Relaxed crystal structures

CsHgCl3 (Pnma), relaxed in r2SCAN+rVV10:
{"group": "Pnma", "cell": {"a": 9.253, "b": 4.395, "c": 14.957}, "sites": [["Hg", "4c", 0.1725, 0.25, 0.0438], ["Cs", "4c", 0.4373, 0.25, 0.8259], ["Cl", "4c", 0.2657, 0.25, 0.1958], ["Cl", "4c", 0.1663, 0.25, 0.4911], ["Cl", "4c", 0.0419, 0.25, 0.9013]]}

NaHgCl3 (Pnma), relaxed in r2SCAN+rVV10:
{"group": "Pnma", "cell": {"a": 9.979, "b": 4.032, "c": 12.523}, "sites": [["Hg", "4c", 0.1792, 0.25, 0.0122], ["Na", "4c", 0.5243, 0.25, 0.8566], ["Cl", "4c", 0.29, 0.25, 0.1805], ["Cl", "4c", 0.1423, 0.25, 0.4369], ["Cl", "4c", 0.0147, 0.25, 0.8745]]}

KNaHg2Cl6 (Pmc21), relaxed in r2SCAN+rVV10:
{"group": "Pmc2_1", "cell": {"a": 4.161, "b": 13.509, "c": 9.123}, "sites": [["Hg", "2a", 0, 0.7792, 0.177], ["Hg", "2b", 0.5, 0.7012, 0.8173], ["Na", "2a", 0, 0.5903, 0.4939], ["K", "2b", 0.5, 0.9262, 0.5414], ["Cl", "2a", 0, 0.9493, 0.2713], ["Cl", "2a", 0, 0.2263, 0.1457], ["Cl", "2a", 0, 0.631, 0.0162], ["Cl", "2b", 0.5, 0.5425, 0.6953], ["Cl", "2b", 0.5, 0.2906, 0.8458], ["Cl", "2b", 0.5, 0.8513, 0.9684]]}

CsHgCl3 (C2/c), relaxed in r2SCAN+rVV10:
{"group": "C2/c", "cell": {"a": 7.089, "b": 12.735, "c": 6.788, "beta": 93.39}, "sites": [["Cs", "4e", 0, 0.3196, 0.25], ["Hg", "4a", 0, 0, 0], ["Cl", "4e", 0, 0.8242, 0.25], ["Cl", "8f", 0.2401, 0.4256, 0.6793]]}

NaLiHg2Cl6 (Pmc21), relaxed in r2SCAN+rVV10:
{"group": "Pmc2_1", "cell": {"a": 3.897, "b": 12.169, "c": 10.125}, "sites": [["Hg", "2a", 0, 0.7646, 0.181], ["Hg", "2b", 0.5, 0.7564, 0.8208], ["Na", "2a", 0, 0.6069, 0.5337], ["Li", "2b", 0.5, 0.8738, 0.4636], ["Cl", "2a", 0, 0.9264, 0.3108], ["Cl", "2a", 0, 0.1724, 0.1336], ["Cl", "2a", 0, 0.627, 0.0174], ["Cl", "2b", 0.5, 0.5786, 0.721], ["Cl", "2b", 0.5, 0.3155, 0.8676], ["Cl", "2b", 0.5, 0.8902, 0.9921]]}

KNaHg2Cl6 (Pmn21), relaxed in r2SCAN+rVV10:
{"group": "Pmn2_1", "cell": {"a": 4.144, "b": 9.543, "c": 13.167}, "sites": [["Hg", "2a", 0, 0.9676, 0.018], ["Hg", "2a", 0, 0.3892, 0.4565], ["Na", "2a", 0, 0.2867, 0.8279], ["K", "2a", 0, 0.6948, 0.6543], ["Cl", "2a", 0, 0.0688, 0.1812], ["Cl", "2a", 0, 0.8639, 0.4311], ["Cl", "2a", 0, 0.8031, 0.8803], ["Cl", "2a", 0, 0.4988, 0.2858], ["Cl", "2a", 0, 0.4371, 0.0105], ["Cl", "2a", 0, 0.2463, 0.6109]]}

RbNaHg2Cl6 (Pmn21), relaxed in r2SCAN+rVV10:
{"group": "Pmn2_1", "cell": {"a": 4.135, "b": 8.709, "c": 14.152}, "sites": [["Hg", "2a", 0, 0.9151, 0.019], ["Hg", "2a", 0, 0.4359, 0.4113], ["Na", "2a", 0, 0.1958, 0.7946], ["Rb", "2a", 0, 0.6879, 0.6407], ["Cl", "2a", 0, 0.0047, 0.1856], ["Cl", "2a", 0, 0.9216, 0.4458], ["Cl", "2a", 0, 0.7703, 0.8602], ["Cl", "2a", 0, 0.5662, 0.2546], ["Cl", "2a", 0, 0.3851, -0.03], ["Cl", "2a", 0, 0.2983, 0.5697]]}
